Crystal record: ScPbSe2I (I-4m2)

ScPbSe2I was modelled from ScSnSe2I (I-4m2; itself a randomly generated crystal) by replacing Sn by Pb.

The geometry is from PBEsol (GPAW, 550 eV cutoff) under symmetry constraints. Single-point runs followed with the hybrid HSEsol (VASP). Values from RPBE+SOC (our DFT code) and the machine-learned potential MACE-MPA-0 follow a separate relaxation.

Computing times, on virtual CPUs of a shared Intel Xeon (Granite Rapids) server
Method | k-points | One run
PBEsol (GPAW) | 6×6×6 | not given
RPBE+SOC (our DFT code) | 6×6×6 | 2.8 min on 2 CPUs
r2SCAN (our DFT code) | 6×6×6 | 2.1 min on 2 CPUs
HSEsol (VASP) | 3×3×3 | not given
MACE-MPA-0 | n/a | under 1 s on 1 CPU
One run is the wall time to compute the 5-atom cell from scratch, at fixed geometry with those k-points, plus any analysis of its bands, orbitals and charges, which differs between methods.

A machine-learned potential finds that this structure, once disturbed, distorts and gains at least 41 meV per atom. The formation energy's elemental references include the I2 molecule.

The crystal is tetragonal, I-4m2 (No. 119), with a = 4.478 Å, c = 16.796 Å. Its sites are Sc 2b (0, 0, 1/2); Se 4f (1/2, 0, 0.0755); Pb 2d (1/2, 0, 1/4); I 2c (0, 1/2, 1/4). Sc has 4 Se at 2.57 Å; Pb has 4 I at 3.17 and 2 Se at 2.93 Å.

At 0 K, PBEsol finds a vibration that is very soft or unstable.

Property | PBEsol | HSEsol | RPBE+SOC | MACE-MPA-0
Band gap (eV) | 0.86 | 1.49 | 0.44 | n/a
Formation energy (eV/atom) | −0.933 | n/a | −0.883 | −1.008
Volume per atom (Å³) | 33.68 | n/a | 36.97 | 35.73
Bulk modulus (GPa) | n/a | n/a | n/a | 36
Highest TO phonon at Γ (cm⁻¹) | 245 | n/a | n/a | 212

In PBEsol the gap is indirect; the valence edge is mainly Se p; the conduction edge is mainly Pb p.